Relaxed structures: amorphous SiO2/HfO2 with an oxide layer of 75% Pm and 25% Sr

Each slab has the added oxide between SiO2 below and HfO2 above. Learned potentials melted, quenched and relaxed it. DFT then relaxed only its middle, for up to 12 steps.

A slab (Hf24O107Pm6Si24Sr2), relaxed in r2SCAN:
163
Lattice="10.5 0 0 0 10.5 0 0 0 29" pbc="T T F"
O 5.556 5.339 5.106
O 2.915 6.08 5.133
O 3.831 10.454 5.146
O 4.749 7.971 5.227
O 6.627 9.704 5.249
O 1.243 9.675 5.38
Si 4.431 6.442 5.612
O 9.223 9.119 5.648
O 7.293 3.114 5.658
Si 5.069 9.499 5.685
O 1.045 4.351 5.767
O 0.517 7.113 5.765
Si 2.395 0.167 5.944
O 1.891 1.73 5.998
Si 1.555 5.878 6.022
O 9.864 2.401 6.07
Si 6.113 4.17 6.104
Si 0.204 8.68 6.157
Si 7.862 9.688 6.326
Si 0.844 2.901 6.503
Si 8.362 2.306 6.636
O 4.822 3.277 6.577
O 8.015 0.734 6.815
O 4.457 6.346 7.226
O 5.171 9.845 7.284
O 6.718 4.893 7.443
O 2.683 10.059 7.43
O 7.599 8.615 7.541
O 1.917 5.953 7.604
O 0.293 8.938 7.764
O 8.348 3.036 8.107
O 0.941 3.118 8.116
Si 4.509 2.993 8.156
Si 3.371 5.82 8.288
Si 4.021 10.445 8.266
O 3.85 1.557 8.355
Si 7.117 3.914 8.687
O 3.652 4.265 8.706
O 5.897 2.907 8.953
O 0.73 0.649 9.207
Si 7.97 8.544 9.15
Si 0.34 9.592 9.211
Si 0.642 2.269 9.515
O 3.259 6.838 9.53
O 8.229 7.006 9.621
O 9.285 9.4 9.711
O 4.375 10.046 9.785
O 6.74 9.102 9.975
O 9.717 2.583 10.139
O 7.31 4.602 10.12
O 1.377 8.803 10.206
Si 2.199 7.413 10.622
O 1.768 2.589 10.68
Si 5.773 10.164 10.696
Si 7.726 6.03 10.826
O 0.967 6.345 10.821
O 6.491 1.076 10.879
O 9.047 5.389 11.617
Pm 8.218 2.244 11.655
O 6.568 6.657 11.722
O 3.084 7.635 11.922
Si 0.109 5.642 11.987
O 5.339 9.603 12.159
Si 1.351 2.699 12.275
O 0.94 4.334 12.501
O 0.043 1.834 12.598
Hf 4.932 7.543 12.825
Sr 10.441 9.962 12.892
O 10.481 6.698 13.213
O 8.393 0.63 13.259
O 2.558 2.224 13.294
O 4.466 5.852 13.675
Pm 4.419 0.597 13.763
O 6.247 1.876 14.051
O 3.955 8.829 14.163
Si 7.511 1.012 14.548
O 6.478 7.527 14.486
O 9.056 8.492 14.532
Sr 2.276 5.232 14.675
Si 10.07 7.161 14.727
O 1.232 10.176 14.882
Si 7.504 8.519 15.205
O 6.963 10.06 15.152
O 1.053 7.459 15.281
O 0.587 3.653 15.426
Pm 5.563 5.617 15.576
O 9.22 6.168 15.627
Hf 2.569 8.807 15.581
Pm 1.682 1.793 15.668
O 8.341 1.675 15.776
O 3.971 3.767 15.917
O 3.566 0.21 16.043
O 3.669 6.875 16.188
Pm 9.329 3.692 16.711
O 7.74 8.286 16.802
Pm 9.017 10.444 17.342
O 7.65 5.316 17.412
O 0.007 1.659 17.487
O 10.242 8.583 17.702
O 2.498 8.798 17.651
O 5.189 1.695 17.811
Hf 4.013 3.491 17.837
O 5.148 5.338 17.849
O 10.401 5.407 17.788
Hf 9.026 6.88 17.792
O 4.999 8.772 17.909
O 2.578 2.051 18.009
Hf 3.829 0.044 18.094
Hf 3.742 6.974 18.207
O 2.699 4.95 18.361
O 7.451 10.487 18.924
O 7.624 3.301 19.049
Hf 6.621 5.141 19.206
Hf 0.974 1.626 19.271
O 7.59 7.074 19.275
Hf 6.372 8.731 19.334
Hf 1.054 8.778 19.253
Hf 6.436 1.755 19.363
Hf 1.04 5.378 19.368
O 2.288 10.492 19.441
O 2.243 7.128 19.537
O 10.257 0.006 19.705
O 5.113 3.51 19.749
O 5.062 0.005 19.829
O 0.24 3.485 19.765
O 5.087 7.022 19.808
O 10.235 7.029 19.776
O 1.003 1.755 21.433
O 6.253 1.756 21.431
O 1.004 5.256 21.435
O 6.254 5.257 21.433
O 1.007 8.75 21.438
O 6.255 8.753 21.434
O 3.726 1.763 21.627
O 8.976 1.754 21.625
O 3.725 5.266 21.629
O 8.977 5.258 21.629
O 3.726 8.761 21.628
O 8.978 8.755 21.628
Hf 4.841 0.011 21.915
Hf 10.092 0.006 21.916
Hf 4.841 3.514 21.915
Hf 10.091 3.507 21.916
Hf 4.844 7.012 21.917
Hf 10.095 7.007 21.92
Hf 2.256 1.762 23.017
Hf 7.504 1.755 23.016
Hf 2.256 5.262 23.021
Hf 7.506 5.256 23.018
Hf 2.258 8.76 23.022
Hf 7.507 8.755 23.018
O 0.96 0.012 23.39
O 3.402 0.013 23.44
O 6.209 0.01 23.39
O 8.651 0.005 23.44
O 0.96 3.512 23.391
O 3.402 3.513 23.441
O 6.21 3.51 23.389
O 8.651 3.504 23.439
O 0.965 7.006 23.396
O 3.408 7.014 23.448
O 6.214 7.007 23.391
O 8.656 7.007 23.446

A slab (Hf24O107Pm6Si24Sr2), relaxed in r2SCAN:
163
Lattice="10.5 0 0 0 10.5 0 0 0 29" pbc="T T F"
O 7.792 6.409 5.149
O 9.318 0.576 5.263
O 4.4 3.028 5.339
O 6.5 4.325 5.302
O 5.131 6.697 5.257
O 0.735 9.336 5.287
O 9.634 3.344 5.433
O 1.735 3.892 5.524
O 2.828 7.731 5.546
O 7.236 1.981 5.588
O 10.344 5.91 5.64
Si 6.416 5.857 5.724
Si 8.843 1.992 5.923
Si 5.953 2.95 5.904
O 9.013 8.357 5.902
Si 0.259 4.372 6.043
Si 9.833 9.723 5.999
Si 9.035 6.769 6.104
Si 2.049 9.017 6.144
Si 3.193 3.701 6.252
O 2.794 10.474 6.252
Si 3.943 6.858 6.359
O 3.531 5.275 6.733
O 3.059 2.506 7.375
O 6.294 5.914 7.353
O 9.304 1.963 7.492
O 5.747 2.725 7.493
Si 2.815 0.906 7.604
O 4.352 7.884 7.596
O 1.593 8.544 7.627
O 9.842 10.011 7.599
O 0.318 4.396 7.671
O 8.743 6.346 7.677
Si 10.226 0.905 8.326
O 1.346 0.961 8.295
O 3.918 0.04 8.489
Si 7.461 5.685 8.455
O 7.516 4.09 8.772
Si 4.133 8.927 8.835
O 1.606 6.247 8.944
Si 6.372 2.986 9.002
Si 1.523 7.846 9.052
Si 0.608 4.976 9.161
O 7.072 1.674 9.643
O 2.822 8.526 9.725
O 9.639 0.891 9.817
O 7.426 6.435 9.879
O 0.284 8.308 9.933
O 5.255 8.604 9.93
O 1.345 3.833 10.045
O 9.828 5.464 10.021
O 5.346 3.601 10.094
Si 8.244 1.124 10.632
O 4.789 6.052 10.881
Si 8.64 6.139 10.939
O 7.744 10.158 11.218
Si 4.896 7.633 11.26
Si 4.897 4.509 11.396
Si 1.888 3.401 11.516
Si 0.137 8.06 11.532
O 9.087 7.567 11.647
O 3.427 3.856 11.747
O 1.773 1.862 11.874
O 8.671 1.936 11.944
O 0.994 6.788 12.034
O 6.326 7.926 12.035
O 8.234 5.149 12.107
O 3.703 8.149 12.155
Pm 2.924 10.253 12.194
O 0.595 9.387 12.312
Si 6.642 9.533 12.269
O 5.303 10.389 12.477
O 1.132 4.346 12.681
O 5.569 4.37 12.842
Pm 9.422 3.661 13.368
Si 1.101 5.895 13.387
Pm 9.383 10.498 13.405
O 7.373 9.516 13.727
Sr 6.946 6.303 13.924
Pm 4.035 3.007 14.222
O 2.313 6.456 14.241
O 3.322 0.434 14.272
O 10.276 5.719 14.294
O 9.193 1.821 14.637
O 5.874 1.876 14.905
O 5.174 7.544 14.986
Pm 5.328 9.983 15.027
O 1.942 2.732 15.114
O 8.271 4.233 15.404
O 10.271 9.838 15.411
O 8.437 7.292 15.599
Hf 3.59 6.809 15.726
Hf 7.591 2.102 15.776
O 3.721 4.739 15.831
Pm 1.773 0.482 16.028
O 7.5 0.089 16.288
Hf 9.452 5.684 16.352
O 3.332 9.002 16.451
Hf 8.836 8.972 16.562
Hf 2.154 3.664 16.857
O 0.734 5.021 16.876
O 3.42 1.856 17.155
O 0.672 2.124 17.448
O 10.273 7.613 17.404
O 7.277 2.491 17.67
O 3.749 6.845 17.779
O 7.304 8.373 17.887
O 8.305 5.308 18.177
Hf 3.444 8.881 18.46
O 1.669 9.991 18.493
O 9.602 10.105 18.578
O 3.328 4.059 18.665
O 4.586 10.451 18.79
Sr 7.06 0.136 19.02
Hf 0.231 1.287 19.119
Hf 3.857 1.877 19.057
Hf 7.274 6.893 19.127
Hf 0.257 8.43 19.087
Hf 7.418 3.639 19.162
O 5.975 5.143 19.191
Hf 4.104 5.728 19.362
O 9.075 2.445 19.718
O 5.692 2.489 19.744
O 5.381 7.605 19.737
O 2.125 7.717 19.688
O 2.001 2.06 19.8
O 9.031 7.652 19.829
O 0.311 1.03 21.39
O 3.808 1.032 21.39
O 7.309 1.032 21.391
O 0.31 6.282 21.381
O 3.811 6.283 21.381
O 7.312 6.283 21.383
O 0.311 3.557 21.579
O 3.807 3.557 21.577
O 7.309 3.559 21.579
O 0.31 8.809 21.579
O 3.815 8.81 21.578
O 7.314 8.812 21.576
Hf 2.059 2.44 21.872
Hf 5.558 2.443 21.869
Hf 9.059 2.443 21.87
Hf 2.063 7.694 21.862
Hf 5.564 7.694 21.863
Hf 9.061 7.694 21.865
Hf 0.312 5.03 22.967
Hf 3.81 5.03 22.965
Hf 7.31 5.031 22.967
Hf 0.311 10.277 22.973
Hf 3.813 10.278 22.972
Hf 7.312 10.278 22.973
O 2.058 1.071 23.348
O 5.556 1.075 23.345
O 9.062 1.073 23.345
O 2.059 6.323 23.334
O 5.561 6.326 23.337
O 9.063 6.324 23.339
O 2.061 3.881 23.396
O 5.558 3.885 23.391
O 9.059 3.883 23.394
O 2.063 9.128 23.392
O 5.565 9.131 23.394
O 9.059 9.129 23.397

A slab (Hf24O107Pm6Si24Sr2), relaxed in r2SCAN:
163
Lattice="10.5 0 0 0 10.5 0 0 0 29" pbc="T T F"
O 3.676 7.601 5.078
O 3.082 10.198 5.212
O 5.307 5.463 5.293
O 2.122 2.226 5.375
O 2.661 4.949 5.368
O 0.123 4.007 5.57
O 5.762 9.239 5.585
Si 3.829 6.07 5.675
O 0.396 0.261 5.803
O 7.866 4.524 5.827
O 7.292 7.121 5.818
Si 4.127 9.036 5.757
O 8.884 2.026 5.928
Si 1.704 3.715 5.931
O 8.358 9.813 5.882
Si 1.979 0.696 5.95
Si 6.698 5.622 6.174
Si 9.169 3.607 6.252
Si 7.172 8.71 6.251
Si 9.377 0.523 6.38
O 3.804 6.419 7.258
O 4.008 9.13 7.374
O 2.336 0.606 7.545
O 1.901 3.538 7.534
O 6.119 5.39 7.726
O 9.402 3.874 7.837
O 7.287 8.563 7.885
O 9.405 0.626 8.007
O 8.967 6.445 8.121
Si 4.685 5.792 8.449
Si 3.455 10.267 8.369
Si 9.754 5.168 8.742
O 0.86 5.498 8.794
Si 8.414 7.812 8.795
O 4.608 0.813 8.892
Si 2.046 4.341 8.903
O 9.771 8.751 8.922
O 3.615 4.716 9.065
Si 9.886 10.324 9.302
O 0.728 0.66 9.611
O 4.94 6.896 9.574
O 2.869 9.766 9.835
O 1.742 3.226 10.047
O 7.79 7.569 10.248
Si 5.373 0.918 10.303
O 9.406 4.844 10.298
O 6.588 10.345 10.313
Si 0.966 1.92 10.587
O 5.966 2.372 10.723
O 9.118 10.444 10.718
Si 4.53 6.675 11.136
O 10.057 2.422 11.158
O 2.968 7.151 11.362
Si 2.908 10.4 11.361
O 4.404 0.494 11.538
Si 7.717 10.36 11.466
Si 9.475 3.896 11.627
O 4.692 5.165 11.564
O 1.927 1.201 11.708
Si 7.363 7.526 11.813
O 5.691 7.606 11.908
O 7.91 3.663 12.032
Si 6.754 2.569 12.145
O 7.71 9.066 12.441
O 7.457 1.102 12.466
O 2.652 9.356 12.538
O 8.127 6.529 12.717
Si 2.377 7.745 12.79
O 10.33 4.218 12.943
O 5.904 2.784 13.492
O 0.944 7.582 13.5
Pm 4.455 4.615 13.654
O 3.445 7.112 13.846
Pm 0.842 2.489 14.429
Sr 5.414 8.475 14.367
O 5.905 5.961 14.506
O 9.401 1.387 14.6
Sr 8.994 5.524 14.631
Pm 9.717 9.548 14.617
O 1.216 0.087 14.926
Pm 7.304 1.769 15.241
O 2.889 4.505 15.232
O 7.431 9.978 15.5
Pm 2.094 6.703 15.708
O 2.869 1.715 15.937
O 0.106 3.944 15.894
Si 2.38 0.169 16.047
O 7.531 7.436 16.019
O 3.487 9.479 15.995
O 7.294 4.12 16.093
O 0.011 8.142 16.213
Hf 6.233 5.991 16.381
O 4.349 6.981 16.531
Pm 3.415 3.505 17.349
Hf 7.444 8.987 17.349
O 6.302 1.941 17.393
O 9.113 10.268 17.628
O 1.699 10.441 17.575
O 1.812 5.228 17.681
O 5.615 9.889 17.708
Hf 0.135 3.916 17.846
O 8.926 5.127 17.842
O 5.5 4.653 17.883
O 2.106 7.864 17.869
Hf 4.121 8.51 17.885
Hf 0.21 8.833 18.078
O 9.172 2.508 18.163
Hf 7.36 3.563 18.158
O 6.127 7.39 18.253
O 1.474 2.563 18.479
O 8.802 7.943 18.475
O 3.933 1.961 19.018
Hf 5.628 0.895 19.135
Hf 2.208 0.911 19.328
Hf 8.865 0.863 19.338
Hf 5.336 5.951 19.449
Hf 2.064 6.325 19.363
Hf 9.13 6.272 19.443
O 3.855 7.332 19.55
O 0.366 7.436 19.619
O 7.182 2.172 19.707
O 3.759 10.026 19.68
O 7.315 10.088 19.717
O 3.641 4.835 19.813
O 0.227 4.897 19.799
O 7.272 5.061 19.814
O 0.251 10.372 19.763
O 2.006 0.788 21.464
O 5.506 0.791 21.459
O 8.997 0.79 21.461
O 2.008 6.04 21.468
O 5.511 6.043 21.47
O 9 6.041 21.472
O 2.011 3.511 21.657
O 5.508 3.514 21.663
O 9.006 3.514 21.66
O 2.01 8.761 21.66
O 5.512 8.761 21.663
O 9.008 8.761 21.66
Hf 0.259 4.628 21.949
Hf 0.258 9.876 21.945
Hf 3.761 9.875 21.944
Hf 7.259 9.877 21.944
Hf 3.76 4.627 21.951
Hf 7.257 4.631 21.954
Hf 2.009 2.038 23.047
Hf 5.507 2.037 23.047
Hf 9.005 2.04 23.046
Hf 2.01 7.291 23.052
Hf 5.511 7.29 23.057
Hf 9.008 7.291 23.056
O 0.251 0.743 23.417
O 3.761 0.741 23.417
O 7.254 0.744 23.418
O 0.26 5.994 23.424
O 3.759 5.993 23.426
O 7.256 5.994 23.434
O 0.26 3.184 23.469
O 3.756 3.183 23.476
O 7.257 3.186 23.476
O 0.259 8.437 23.474
O 3.76 8.435 23.474
O 7.262 8.439 23.479

A slab (Hf24O107Pm6Si24Sr2), relaxed in r2SCAN:
163
Lattice="10.5 0 0 0 10.5 0 0 0 29" pbc="T T F"
O 2.317 4.683 5.028
O 4.77 3.497 5.221
O 10.159 4.002 5.19
O 4.715 6.122 5.299
O 7.372 3.883 5.58
Si 3.841 4.795 5.62
O 1.594 2.268 5.802
Si 1.159 3.825 5.816
O 6.919 7.622 5.832
O 6.469 1.469 6.054
Si 6.066 3.047 6.104
Si 8.874 3.632 6.142
O 2.811 0.039 6.174
O 8.157 9.908 6.175
Si 5.41 7.195 6.309
O 8.982 2.022 6.435
O 4.389 8.449 6.377
O 9.612 7.793 6.589
Si 7.846 0.887 6.731
Si 8.081 8.376 6.716
Si 2.26 1.358 6.95
Si 3.17 9.232 7.067
O 3.602 4.779 7.219
O 1.856 8.238 7.234
O 1.033 4.197 7.403
O 8.996 4.578 7.465
O 5.712 3.369 7.676
Si 0.318 7.854 7.71
O 3.384 2.216 7.763
O 5.585 6.609 7.824
O 1.217 0.791 8.053
Si 4.162 3.597 8.162
O 7.768 0.681 8.316
Si 10.361 4.846 8.317
O 7.567 8.204 8.275
O 3.718 9.927 8.444
O 0.245 6.421 8.483
O 10.392 9.069 8.686
Si 6.338 7.457 9.012
Si 0.454 0.009 9.244
O 5.56 0.907 9.531
O 10.191 3.955 9.632
O 4.081 3.928 9.735
O 5.518 8.642 9.71
Si 7.147 1.082 9.752
O 9.984 1.209 9.781
Si 4.652 10.045 9.765
O 7.784 2.629 10.007
Si 9.424 2.661 10.2
O 6.805 6.452 10.204
O 1.11 9.88 10.607
O 2.137 5.367 10.954
Si 3.524 4.631 11.09
O 7.547 0.418 11.158
O 3.973 10.128 11.168
O 4.57 5.807 11.614
Si 6.218 6.16 11.703
O 1.922 1.49 11.81
O 9.59 2.897 11.791
Si 1.395 10.467 12.1
O 3.529 3.54 12.361
O 6.722 4.803 12.428
O 10.171 5.558 12.463
Pm 1.47 6.867 12.456
Pm 7.333 2.478 12.748
O 6.261 7.42 12.721
Sr 8.389 9.294 12.712
Si 10.18 4.024 12.863
Si 2.368 2.515 12.994
O 2.232 9.363 13.009
O 0.066 0.044 13.074
Sr 4.767 9.532 13.22
O 1.145 3.538 13.344
O 6.913 0.411 13.835
O 9.084 3.625 14.004
O 5.571 2.965 14.122
Pm 4.966 5.233 14.181
O 2.746 6.14 14.242
O 2.697 1.578 14.261
O 0.354 7.557 14.515
Pm 1.424 10.352 15.055
O 8.461 9.125 15.274
O 8.201 5.754 15.561
O 7.575 2.351 15.71
Si 5.936 2.726 15.683
O 3.102 8.616 15.733
Hf 7.169 0.095 15.782
Hf 1.773 6.97 15.772
O 5.6 9.361 15.881
Hf 9.116 3.859 16.008
O 5.007 6.786 16.014
Hf 9.21 7.395 15.962
O 5.342 1.38 16.341
O 5.5 4.148 16.286
O 0.121 2.583 16.4
Si 4.557 8.272 16.442
O 0.216 5.674 16.539
O 0.457 8.596 16.804
O 2.199 0.416 17.458
Pm 6.417 5.723 17.627
O 8.05 4.091 17.723
O 8.108 7.43 17.672
O 2.258 6.887 17.839
O 7.359 0.243 17.879
O 2.443 3.888 17.898
Hf 1.258 2.169 18.051
O 4.537 8.421 18.09
Pm 5.028 0.498 18.387
Hf 0.996 5.308 18.442
Hf 1.031 9.516 18.484
O 10.39 0.739 18.696
O 0.007 3.549 18.943
O 5.045 2.509 19.141
O 4.67 5.611 19.164
Hf 8.57 0.252 19.494
O 9.939 5.941 19.472
Hf 3.473 7.205 19.472
O 9.893 8.974 19.514
Hf 3.671 3.758 19.573
Hf 8.696 3.995 19.593
Hf 8.597 7.454 19.607
O 2.258 2.267 19.936
O 2.301 8.906 19.895
O 7.914 2.129 20
O 7.439 5.653 19.967
O 2.235 5.609 20.06
O 7.379 9.124 20.064
O 3.479 0.369 21.67
O 8.731 0.362 21.678
O 3.477 3.871 21.674
O 8.728 3.868 21.678
O 3.473 7.378 21.672
O 8.725 7.367 21.677
O 0.954 0.37 21.865
O 6.205 0.369 21.871
O 0.952 3.871 21.866
O 6.205 3.869 21.872
O 0.949 7.372 21.866
O 6.2 7.369 21.869
Hf 2.07 2.12 22.155
Hf 7.32 2.119 22.164
Hf 2.066 5.623 22.157
Hf 7.317 5.621 22.162
Hf 2.069 9.121 22.154
Hf 7.318 9.119 22.162
Hf 4.732 0.368 23.256
Hf 9.987 0.366 23.258
Hf 4.733 3.869 23.259
Hf 9.985 3.868 23.259
Hf 4.729 7.371 23.257
Hf 9.982 7.369 23.258
O 3.441 2.122 23.627
O 8.693 2.121 23.633
O 3.437 5.625 23.628
O 8.691 5.621 23.632
O 3.44 9.126 23.628
O 8.691 9.118 23.634
O 0.633 2.118 23.679
O 5.881 2.119 23.684
O 0.631 5.62 23.681
O 5.878 5.62 23.684
O 0.633 9.12 23.681
O 5.88 9.117 23.684

A slab (Hf24O107Pm6Si24Sr2), relaxed in r2SCAN:
163
Lattice="10.5 0 0 0 10.5 0 0 0 29" pbc="T T F"
O 1.498 8.148 5.018
O 4.139 8.991 5.147
O 9.318 9.075 5.12
O 3.448 6.298 5.438
O 6.758 9.815 5.387
Si 2.994 7.885 5.621
Si 0.307 8.926 5.809
O 0.81 10.486 5.912
Si 8.231 9.89 6.046
Si 5.265 9.789 6.074
O 5.073 0.924 6.248
O 8.931 0.849 6.437
O 4.364 3.748 6.478
O 0.397 2.699 6.69
Si 3.603 5.219 6.699
Si 0.012 1.104 6.801
Si 4.455 2.186 7.085
O 2.082 4.79 7.129
O 2.825 8.132 7.229
O 10.45 8.149 7.227
O 2.952 1.601 7.284
O 5.263 8.869 7.451
O 8.076 9.159 7.479
Si 1.056 3.74 7.799
O 4.382 6.175 7.806
O 8.307 6.559 7.898
Si 4.171 7.804 8.087
Si 9.045 8.014 8.057
O 0.596 0.721 8.299
O 5.297 2.321 8.484
Si 2.056 1.378 8.617
O 6.665 4.502 8.599
O 10.365 4.466 8.605
O 1.779 2.921 9.007
Si 7.695 5.68 9.174
Si 5.527 3.64 9.439
O 4.037 8.131 9.63
O 2.837 0.536 9.691
O 9.05 8.355 9.695
O 4.041 4.229 9.862
O 6.905 6.822 10.057
Si 10.167 4.201 10.186
O 8.82 5.171 10.262
Sr 9.524 0.429 10.552
O 9.878 2.748 10.744
O 6.373 3.137 10.715
Si 7.673 8.113 10.69
O 6.84 9.474 10.722
O 1.145 4.739 10.775
Pm 4.47 9.959 10.765
Si 2.767 4.364 10.95
O 2.807 2.995 11.811
O 3.204 5.617 11.868
O 8.209 7.728 12.214
Si 6.709 3.269 12.293
O 3.547 0.544 12.544
O 0.364 10.123 12.519
O 6.745 1.66 12.725
O 7.986 4.034 12.825
O 5.349 3.893 12.899
Si 2.902 1.901 12.977
O 9.276 1.641 13.316
Si 2.742 6.073 13.339
O 7.978 9.93 13.497
Si 0.147 0.774 13.581
O 1.323 1.933 13.624
O 2.919 7.643 13.551
Si 7.792 1.006 13.742
Si 8.034 8.319 13.714
Pm 9.936 4.093 13.844
O 1.252 5.647 13.892
Si 4.666 3.89 14.345
O 3.6 2.575 14.356
O 3.746 5.228 14.392
Pm 1.099 8.575 14.412
O 6.651 7.897 14.468
O 9.208 7.891 14.767
O 0.024 0.16 15.065
O 2.575 10.33 15.217
O 7.513 1.298 15.281
O 5.633 3.673 15.568
O 9.166 5.239 15.602
Si 5.986 8.357 15.881
O 10.202 2.761 15.991
O 5.476 9.901 15.968
Pm 1.941 1.773 16.196
O 4.63 7.556 16.201
Sr 2.679 5.835 16.471
O 1.875 8.089 16.527
Hf 3.483 9.257 16.596
Pm 5.68 1.761 16.658
Pm 9.123 0.585 16.779
Hf 8.905 6.986 16.75
O 7.135 8.163 17.069
O 3.299 3.414 17.285
Hf 9.262 4.001 17.269
O 9.797 8.824 17.395
O 3.594 0.673 17.501
O 7.714 5.434 17.631
O 10.431 5.908 17.659
O 7.825 2.616 17.827
O 7.329 0.17 18.224
O 0.504 0.618 18.194
O 3.852 5.792 18.532
O 0.315 3.552 18.639
O 3.791 8.915 18.704
O 5.244 2.105 19.095
Hf 3.815 3.747 19.137
Hf 0.342 9.065 19.071
O 8.574 7.332 19.171
Hf 7.279 8.857 19.16
Hf 3.825 0.418 19.482
Hf 7.238 5.76 19.528
O 1.477 7.382 19.513
Hf 7.263 1.607 19.616
Hf 0.422 5.543 19.558
O 2.609 2.151 19.718
Hf 3.776 7.225 19.74
O 5.898 7.395 19.686
Hf 0.553 1.852 19.767
O 9.1 2.022 20.09
O 5.667 4.551 20.064
O 2.161 4.717 20.132
O 9.037 4.876 20.096
O 9.148 9.675 20.051
O 1.942 10.101 20.091
O 5.744 10.15 20.113
O 0.366 0.79 21.706
O 3.851 0.782 21.701
O 7.371 0.784 21.706
O 0.368 6.039 21.701
O 3.868 6.035 21.704
O 7.349 6.038 21.706
O 0.361 3.516 21.903
O 3.86 3.506 21.887
O 7.356 3.512 21.893
O 0.366 8.762 21.893
O 3.864 8.758 21.895
O 7.368 8.762 21.903
Hf 2.114 4.629 22.184
Hf 5.606 4.631 22.188
Hf 9.109 4.627 22.186
Hf 2.115 9.88 22.186
Hf 5.614 9.873 22.185
Hf 9.118 9.881 22.192
Hf 0.362 2.043 23.29
Hf 3.858 2.042 23.282
Hf 7.359 2.045 23.284
Hf 0.366 7.295 23.284
Hf 3.863 7.292 23.288
Hf 7.362 7.291 23.29
O 5.609 0.751 23.648
O 2.11 0.751 23.662
O 9.116 0.753 23.663
O 2.116 3.194 23.712
O 5.606 3.192 23.712
O 9.104 3.192 23.712
O 2.116 6.002 23.656
O 5.609 6 23.666
O 9.111 6.002 23.652
O 2.113 8.444 23.714
O 5.613 8.442 23.715
O 9.118 8.442 23.715

A slab (Hf24O107Pm6Si24Sr2), relaxed in r2SCAN:
163
Lattice="10.5 0 0 0 10.5 0 0 0 30" pbc="T T F"
O 9.98 6.447 5.48
O 8.835 9.25 5.501
O 1.002 4.284 5.826
O 8.344 1.584 5.907
Si 9.176 7.733 6.118
O 3.7 4.014 6.244
O 8.813 4.104 6.221
O 4.013 0.08 6.282
O 2.123 1.965 6.347
Si 10.143 5.045 6.32
O 7.734 7.048 6.311
O 5.351 8.254 6.274
Si 8.335 0.041 6.43
O 6.27 3.27 6.492
Si 7.845 2.907 6.743
Si 2.203 3.553 6.652
O 1.362 9.98 6.705
O 6.756 10.362 6.769
Si 2.582 0.539 6.934
O 5.545 5.747 6.862
Si 5.262 9.753 6.898
Si 6.294 7.138 6.992
Si 5.084 4.227 7.06
O 10.095 8.07 7.415
O 9.394 0.018 7.685
Si 0.196 9.522 7.771
O 10.331 5.324 7.923
O 1.98 3.914 8.24
O 7.871 2.614 8.358
O 2.798 0.661 8.533
O 6.611 7.559 8.539
O 4.989 9.603 8.485
O 4.756 4.007 8.629
Si 0.583 4.335 8.969
O 10.26 2.956 9.142
O 0.914 9.46 9.219
Si 6.037 8.777 9.403
Si 8.772 2.665 9.694
O 7.329 9.687 9.719
Si 2.066 10.499 9.864
Si 4.701 4.065 10.201
O 8.552 1.315 10.548
O 0.516 4.998 10.467
O 4.536 5.586 10.65
O 3.822 2.724 10.653
O 8.555 3.942 10.709
O 5.404 8.146 10.712
O 3.172 9.631 10.672
O 1.481 1.131 10.908
Si 7.509 0.169 10.981
O 6.022 3.379 10.988
O 5.974 0.771 11.252
Si 5.08 2.083 11.495
Si 9.908 4.428 11.569
Si 5.013 6.836 11.606
O 10.481 3.02 12.158
Si 3.215 8.991 12.196
Si 1.165 1.905 12.335
O 3.689 7.405 12.345
O 7.785 9.793 12.293
O 6.372 6.525 12.411
O 1.631 8.947 12.542
O 9.257 5.44 12.642
O 2.318 2.857 12.986
Pm 6.961 4.336 12.967
O 4.73 2.028 13.067
Pm 8.328 7.76 13.212
O 4.102 9.797 13.23
O 4.589 4.515 13.296
O 0.75 0.773 13.425
O 7.641 2.096 13.49
Si 3.721 3.241 13.745
Si 0.956 9.684 13.835
Pm 6.11 0.154 13.859
O 10.057 8.873 14.03
O 6.66 8.541 14.668
Si 7.706 2.417 15.098
O 7.116 3.966 15.181
O 1.801 9.403 15.173
O 3.534 3.13 15.323
Sr 3.642 7.554 15.573
O 6.459 1.515 15.707
O 9.084 2.277 15.899
Sr 0.706 3.611 16.175
Pm 0.125 8.341 16.43
O 1.694 6.41 16.515
O 8.722 6.855 16.497
O 8.681 9.541 16.484
O 5.56 6.58 16.633
Hf 7.233 8.202 16.611
Pm 5.372 3.613 16.703
Pm 8.808 0.842 17.872
O 6.586 9.838 18.04
O 3.75 4.834 18.138
O 0.448 9.977 18.117
O 0.437 2.168 18.161
O 10.496 4.812 18.159
O 3.699 2.15 18.296
O 6.711 2.212 18.255
O 7.051 4.859 18.265
O 3.583 10.123 18.341
O 3.57 7.41 18.364
Hf 1.882 6.127 18.509
O 0.084 7.338 18.515
O 7.15 7.389 18.548
Hf 8.84 6.058 18.642
Hf 5.335 6.188 18.658
Hf 1.911 0.781 18.755
Hf 5.269 0.761 18.792
Hf 0.061 3.433 19.794
O 8.808 9.86 19.777
Hf 3.617 3.52 19.859
Hf 7.113 3.467 19.861
O 1.852 4.589 19.903
Hf 3.559 8.73 19.927
Hf 0.064 8.801 19.913
Hf 7.092 8.833 19.958
O 5.336 4.625 20.091
O 8.852 4.646 20.085
O 8.848 2.152 20.16
O 1.831 9.919 20.246
O 1.869 2.093 20.329
O 1.88 7.364 20.301
O 5.303 7.402 20.331
O 5.335 9.93 20.29
O 5.315 2.09 20.379
O 8.852 7.359 20.36
O 0.086 3.26 21.991
O 3.584 3.259 21.995
O 7.089 3.263 21.997
O 0.09 8.509 22.004
O 3.599 8.512 22.002
O 7.095 8.514 22.007
O 0.091 0.735 22.186
O 3.59 0.736 22.192
O 7.091 0.74 22.198
O 0.091 5.988 22.19
O 3.59 5.989 22.19
O 7.09 5.99 22.197
Hf 1.839 1.854 22.476
Hf 5.339 1.855 22.483
Hf 8.842 1.855 22.48
Hf 1.841 7.105 22.485
Hf 5.342 7.106 22.489
Hf 8.842 7.108 22.49
Hf 0.088 4.518 23.574
Hf 3.587 4.519 23.576
Hf 7.089 4.52 23.581
Hf 0.093 9.773 23.582
Hf 3.592 9.771 23.584
Hf 7.092 9.772 23.588
O 1.837 3.229 23.945
O 8.839 3.23 23.948
O 1.839 0.422 24.007
O 5.339 0.422 24.012
O 8.845 0.423 24.009
O 5.338 3.229 23.95
O 1.839 5.669 24.005
O 5.336 5.668 24.012
O 8.841 5.67 24.01
O 1.844 8.48 23.953
O 5.342 8.482 23.958
O 8.842 8.481 23.962
